Relaxed point defects in Ca6IrPt2 (P-62m)

Each is one defect in a periodic cell, named by the atoms that it adds and removes. Nearby atoms may have rearranged, and its site needn't be the most stable one. Unless it was free, the lattice is the bulk crystal's, which may come from another functional.

One interstitial H atom (Ca12HIr2Pt4), relaxed in r2SCAN with the lattice free:
19
Lattice="7.7381 0.0171 0 3.8542 -6.7099 0 0 0 -8.81" pbc="T T T"
Ir 3.904 -6.599 -8.809
Ca 6.978 -6.637 -8.809
H 4.752 -5.129 -8.809
Ca 2.334 -3.956 -8.809
Ca 6.073 -2.841 -8.809
Ca 8.688 -1.685 -6.659
Ca 5.767 0.002 -6.659
Pt 7.714 -4.468 -6.589
Pt 3.844 -2.234 -6.589
Ca 4.823 -5.008 -6.456
Ca 9.904 -3.965 -4.404
Ca 6.169 -2.676 -4.404
Ca 3.185 -0.086 -4.404
Ir 7.684 -0.052 -4.404
Ca 4.823 -5.008 -2.352
Pt 7.714 -4.468 -2.219
Pt 3.844 -2.234 -2.219
Ca 8.688 -1.685 -2.149
Ca 5.767 0.002 -2.149
